Relaxed structures: Pm-3m BaZrO3(100) on C2/m BiSe2(100)

3 cells of BaZrO3(100) on 1 of BiSe2(100), with [010] along [010]; the film is strained by −0.8% and −3.5% in the plane and +1.3% along its normal. The learned potential PET-MAD placed the film on the substrate, for up to three pairs of terminations. DFT then relaxed up to 6 Å on each side of the interface, with the rest of the substrate held and the rest of the film rigid, and the same atoms of each slab alone.

The interface (15 Ba, 16 Bi, 45 O, 32 Se and 15 Zr atoms), relaxed in r2SCAN+rVV10:
123
Lattice="4.1622 0 0 0 12.1382 0 0 0 60.48" pbc="T T F"
Se 0.021 0.497 6.663
Bi 1.554 4.266 7.399
Se 2.446 6.601 7.871
Bi 2.107 12.075 8.452
Se 0.016 9.944 8.622
Se 3.591 4.073 9.272
Se 0.013 1.92 10.262
Se 0.012 8.915 10.772
Bi 2.103 6.903 11.152
Se 2.044 11.706 11.852
Bi 2.081 2.245 12.391
Se 0 5.174 12.542
Se 2.081 8.134 13.623
Bi 0 11.063 13.774
Se 0 1.593 14.345
Bi 0 6.488 14.934
Se 2.081 4.425 15.274
Se 2.081 11.265 15.928
Se 2.081 9.092 16.893
Se 2.081 3.793 17.547
Bi 0 1.731 17.887
Se 0 6.626 18.475
Bi 0 9.294 19.046
Se 2.081 0.084 19.197
Se 0 3.045 20.279
Bi 2.081 5.973 20.43
Se 2.081 8.642 21.001
Bi 2.081 1.398 21.589
Se 0 11.474 21.929
Se 0 6.176 22.583
Se 0 4.003 23.549
Se 0 10.842 24.203
Bi 2.081 8.78 24.542
Se 2.081 1.536 25.131
Bi 2.081 4.205 25.702
Se 0 7.133 25.853
Se 2.081 10.094 26.934
Bi 0 0.884 27.085
Se 0.004 3.568 27.579
Bi 4.132 8.422 28.267
Se 2.068 6.344 28.562
Se 2.103 1.08 29.235
Se 2.098 11.062 30.451
Bi 0.04 3.103 30.645
Se 2.102 5.21 30.649
Se 2.134 8.547 31.868
Se 2.116 2.65 32.549
Bi 3.98 10.426 32.675
O 2.213 10.741 34.263
Zr 2.089 8.583 34.73
O 0.034 8.865 34.717
O 0.051 0.517 34.774
Zr 2.109 0.666 34.824
Zr 2.116 4.528 34.797
O 0.037 4.564 34.866
O 2.119 6.614 34.856
O 2.129 2.577 35.443
O 2.111 0.291 36.838
Ba 0.027 6.588 36.804
O 2.106 8.764 36.784
Ba 0.039 2.616 36.948
O 2.112 4.754 36.896
Ba 0.017 10.672 36.856
O 0.029 8.66 38.927
Zr 2.11 0.543 38.993
O 0.031 0.552 38.98
O 2.117 2.575 38.958
O 0.032 4.614 39.014
Zr 2.112 4.623 38.985
O 2.117 6.648 39.032
Zr 2.107 8.655 38.979
O 2.118 10.667 39.084
O 2.11 0.561 41.1
Ba 0.029 2.584 41.1
O 2.11 4.607 41.1
Ba 0.029 6.63 41.1
O 2.11 8.654 41.1
Ba 0.029 10.677 41.1
O 0.029 0.561 43.226
Zr 2.11 0.561 43.226
O 2.11 2.584 43.226
O 0.029 4.607 43.226
Zr 2.11 4.607 43.226
O 2.11 6.63 43.226
O 0.029 8.654 43.226
Zr 2.11 8.654 43.226
O 2.11 10.677 43.226
O 2.11 0.561 45.351
Ba 0.029 2.584 45.351
O 2.11 4.607 45.351
Ba 0.029 6.63 45.351
O 2.11 8.654 45.351
Ba 0.029 10.677 45.351
O 0.029 0.561 47.476
Zr 2.11 0.561 47.476
O 2.11 2.584 47.476
O 0.029 4.607 47.476
Zr 2.11 4.607 47.476
O 2.11 6.63 47.476
O 0.029 8.654 47.476
Zr 2.11 8.654 47.476
O 2.11 10.677 47.476
O 2.11 0.561 49.588
Ba 0.029 2.584 49.57
O 2.11 4.607 49.588
Ba 0.029 6.63 49.57
O 2.11 8.654 49.588
Ba 0.029 10.676 49.57
O 0.023 0.556 51.749
O 2.091 2.583 51.721
O 0.023 4.602 51.749
O 2.091 6.629 51.721
O 0.023 8.649 51.749
O 2.091 10.675 51.721
Zr 2.11 0.56 51.758
Zr 2.11 4.606 51.758
Zr 2.11 8.652 51.758
Ba 0.033 2.585 53.714
Ba 0.033 6.631 53.714
Ba 0.033 10.677 53.714
O 2.103 0.557 53.825
O 2.103 4.603 53.825
O 2.103 8.649 53.825

The strained slab of Pm-3m BaZrO3(100) alone (15 Ba, 45 O and 15 Zr atoms), relaxed in r2SCAN+rVV10:
75
Lattice="4.1622 0 0 0 12.1382 0 0 0 33.6" pbc="T T F"
O 2.118 2.592 7.206
O 2.119 6.637 7.208
O 2.118 10.684 7.219
Zr 2.111 0.571 7.411
Zr 2.11 4.615 7.411
Zr 2.111 8.66 7.41
O 0.035 0.569 7.49
O 0.034 4.615 7.494
O 0.035 8.66 7.49
O 2.115 0.574 9.427
Ba 0.03 2.594 9.376
O 2.115 4.615 9.427
Ba 0.03 6.639 9.376
O 2.115 8.657 9.427
Ba 0.032 10.685 9.372
O 2.12 2.593 11.536
O 2.119 6.639 11.535
O 2.117 10.685 11.529
O 0.034 0.568 11.581
Zr 2.112 0.57 11.567
O 0.034 4.614 11.58
Zr 2.11 4.616 11.566
O 0.034 8.66 11.58
Zr 2.112 8.663 11.566
O 2.113 0.57 13.669
Ba 0.032 2.593 13.669
O 2.113 4.616 13.669
Ba 0.032 6.639 13.669
O 2.113 8.662 13.669
Ba 0.032 10.685 13.669
O 0.032 0.57 15.794
Zr 2.113 0.57 15.794
O 2.113 2.593 15.794
O 0.032 4.616 15.794
Zr 2.113 4.616 15.794
O 2.113 6.639 15.794
O 0.032 8.662 15.794
Zr 2.113 8.662 15.794
O 2.113 10.685 15.794
O 2.113 0.57 17.919
Ba 0.032 2.593 17.919
O 2.113 4.616 17.919
Ba 0.032 6.639 17.919
O 2.113 8.662 17.919
Ba 0.032 10.685 17.919
O 0.032 0.57 20.044
Zr 2.113 0.57 20.044
O 2.113 2.593 20.044
O 0.032 4.616 20.044
Zr 2.113 4.616 20.044
O 2.113 6.639 20.044
O 0.032 8.662 20.044
Zr 2.113 8.662 20.044
O 2.113 10.685 20.044
Ba 0.032 2.593 22.138
Ba 0.032 6.639 22.138
Ba 0.032 10.685 22.138
O 2.113 0.57 22.157
O 2.113 4.616 22.157
O 2.113 8.662 22.157
O 0.026 0.565 24.318
Zr 2.112 0.569 24.326
O 2.093 2.591 24.289
O 0.026 4.611 24.318
Zr 2.112 4.615 24.326
O 2.093 6.637 24.289
O 0.026 8.657 24.318
Zr 2.112 8.661 24.326
O 2.093 10.684 24.289
Ba 0.036 2.594 26.282
Ba 0.036 6.64 26.282
Ba 0.036 10.686 26.282
O 2.105 0.566 26.394
O 2.105 4.612 26.394
O 2.105 8.658 26.394

The interface (15 Ba, 16 Bi, 45 O, 32 Se and 15 Zr atoms), relaxed in r2SCAN+rVV10:
123
Lattice="4.1622 0 0 0 12.1382 0 0 0 61.44" pbc="T T F"
Se 0.021 0.497 6.93
Bi 1.554 4.266 7.666
Se 2.446 6.601 8.137
Bi 2.107 12.075 8.718
Se 0.016 9.944 8.888
Se 3.591 4.073 9.539
Se 0.013 1.92 10.528
Se 0.012 8.915 11.038
Bi 2.103 6.903 11.419
Se 2.044 11.706 12.119
Bi 2.081 2.245 12.658
Se 0 5.174 12.809
Se 2.081 8.134 13.89
Bi 0 11.063 14.041
Se 0 1.593 14.612
Bi 0 6.488 15.2
Se 2.081 4.425 15.54
Se 2.081 11.265 16.194
Se 2.081 9.092 17.16
Se 2.081 3.793 17.814
Bi 0 1.731 18.154
Se 0 6.626 18.742
Bi 0 9.294 19.313
Se 2.081 0.084 19.464
Se 0 3.045 20.546
Bi 2.081 5.973 20.696
Se 2.081 8.642 21.267
Bi 2.081 1.398 21.856
Se 0 11.474 22.196
Se 0 6.176 22.85
Se 0 4.003 23.815
Se 0 10.842 24.469
Bi 2.081 8.78 24.809
Se 2.081 1.536 25.398
Bi 2.081 4.205 25.968
Se 0 7.133 26.119
Se 2.081 10.094 27.201
Bi 0 0.884 27.352
Se 0.018 3.566 27.871
Bi 4.131 8.435 28.571
Se 2.075 6.398 28.905
Se 2.091 1.02 29.492
Se 2.543 11.074 30.613
Bi 0.078 3.188 30.99
Se 2.14 5.32 31.02
Se 3.909 8.649 32.305
Se 2.169 2.599 32.771
Bi 0.305 11.1 32.812
O 0.108 10.957 35.02
Ba 2.196 4.75 35.282
Ba 2.177 8.656 35.273
O 0.115 6.577 35.384
Ba 2.208 0.864 35.498
O 0.105 2.864 35.46
O 0.101 8.829 37.188
O 2.188 10.823 37.26
O 0.109 0.704 37.376
Zr 0.108 6.771 37.391
Zr 0.109 10.823 37.427
O 2.192 2.722 37.535
Zr 0.113 2.786 37.459
O 2.19 6.838 37.47
O 0.108 4.78 37.718
O 0.109 10.796 39.493
Ba 2.193 0.767 39.593
O 0.11 2.649 39.624
Ba 2.19 4.785 39.59
O 0.11 6.913 39.594
Ba 2.191 8.759 39.58
O 0.11 0.723 41.696
Zr 0.11 2.746 41.696
O 2.191 2.746 41.696
O 0.11 4.769 41.696
Zr 0.11 6.792 41.696
O 2.191 6.792 41.696
O 0.11 8.815 41.696
Zr 0.11 10.838 41.696
O 2.191 10.838 41.696
Ba 2.191 0.723 43.821
O 0.11 2.746 43.821
Ba 2.191 4.769 43.821
O 0.11 6.792 43.821
Ba 2.191 8.815 43.821
O 0.11 10.838 43.821
O 0.11 0.723 45.946
Zr 0.11 2.746 45.946
O 2.191 2.746 45.946
O 0.11 4.769 45.946
Zr 0.11 6.792 45.946
O 2.191 6.792 45.946
O 0.11 8.815 45.946
Zr 0.11 10.838 45.946
O 2.191 10.838 45.946
Ba 2.191 0.723 48.071
O 0.11 2.746 48.071
Ba 2.191 4.769 48.071
O 0.11 6.792 48.071
Ba 2.191 8.815 48.071
O 0.11 10.838 48.071
O 0.119 0.722 50.203
Zr 0.108 2.745 50.173
O 2.194 2.743 50.162
O 0.119 4.768 50.203
Zr 0.108 6.791 50.173
O 2.194 6.789 50.162
O 0.119 8.814 50.203
Zr 0.108 10.837 50.173
O 2.194 10.835 50.162
O 0.112 2.745 52.314
O 0.112 6.791 52.314
O 0.112 10.837 52.314
Ba 2.189 0.723 52.369
Ba 2.189 4.769 52.369
Ba 2.189 8.815 52.369
Zr 0.107 2.744 54.331
O 2.195 2.744 54.251
Zr 0.107 6.79 54.331
O 2.195 6.79 54.251
Zr 0.107 10.836 54.331
O 2.195 10.836 54.251
O 0.117 0.721 54.527
O 0.117 4.767 54.527
O 0.117 8.813 54.527

The strained slab of Pm-3m BaZrO3(100) alone (15 Ba, 45 O and 15 Zr atoms), relaxed in r2SCAN+rVV10:
75
Lattice="4.1622 0 0 0 12.1382 0 0 0 33.6" pbc="T T F"
O 0.112 2.755 7.207
O 0.111 6.799 7.208
O 0.111 10.845 7.207
Ba 2.196 0.729 7.32
Ba 2.197 4.78 7.319
Ba 2.201 8.827 7.32
O 0.116 0.732 9.319
Zr 0.114 2.755 9.274
O 2.195 2.754 9.29
O 0.115 4.778 9.322
Zr 0.115 6.801 9.277
O 2.195 6.8 9.289
O 0.114 8.824 9.32
Zr 0.114 10.847 9.279
O 2.195 10.846 9.288
O 0.114 2.754 11.442
O 0.114 6.801 11.442
O 0.114 10.847 11.442
Ba 2.194 0.736 11.463
Ba 2.194 4.778 11.462
Ba 2.195 8.823 11.463
O 0.114 0.733 13.559
Zr 0.114 2.756 13.559
O 2.195 2.756 13.559
O 0.114 4.779 13.559
Zr 0.114 6.802 13.559
O 2.195 6.802 13.559
O 0.114 8.825 13.559
Zr 0.114 10.848 13.559
O 2.195 10.848 13.559
Ba 2.195 0.733 15.684
O 0.114 2.756 15.684
Ba 2.195 4.779 15.684
O 0.114 6.802 15.684
Ba 2.195 8.825 15.684
O 0.114 10.848 15.684
O 0.114 0.733 17.809
Zr 0.114 2.756 17.809
O 2.195 2.756 17.809
O 0.114 4.779 17.809
Zr 0.114 6.802 17.809
O 2.195 6.802 17.809
O 0.114 8.825 17.809
Zr 0.114 10.848 17.809
O 2.195 10.848 17.809
Ba 2.195 0.733 19.934
O 0.114 2.756 19.934
Ba 2.195 4.779 19.934
O 0.114 6.802 19.934
Ba 2.195 8.825 19.934
O 0.114 10.848 19.934
Zr 0.112 2.755 22.037
O 2.197 2.753 22.025
Zr 0.112 6.801 22.037
O 2.197 6.799 22.025
Zr 0.112 10.847 22.037
O 2.197 10.845 22.025
O 0.122 0.731 22.066
O 0.122 4.777 22.066
O 0.122 8.823 22.066
Ba 2.193 0.732 24.233
O 0.116 2.754 24.177
Ba 2.193 4.779 24.233
O 0.116 6.8 24.177
Ba 2.193 8.825 24.233
O 0.116 10.847 24.177
O 2.198 2.753 26.114
O 2.198 6.8 26.114
O 2.198 10.846 26.114
Zr 0.111 2.754 26.194
Zr 0.111 6.8 26.194
Zr 0.111 10.846 26.194
O 0.121 0.73 26.39
O 0.121 4.776 26.39
O 0.121 8.822 26.39
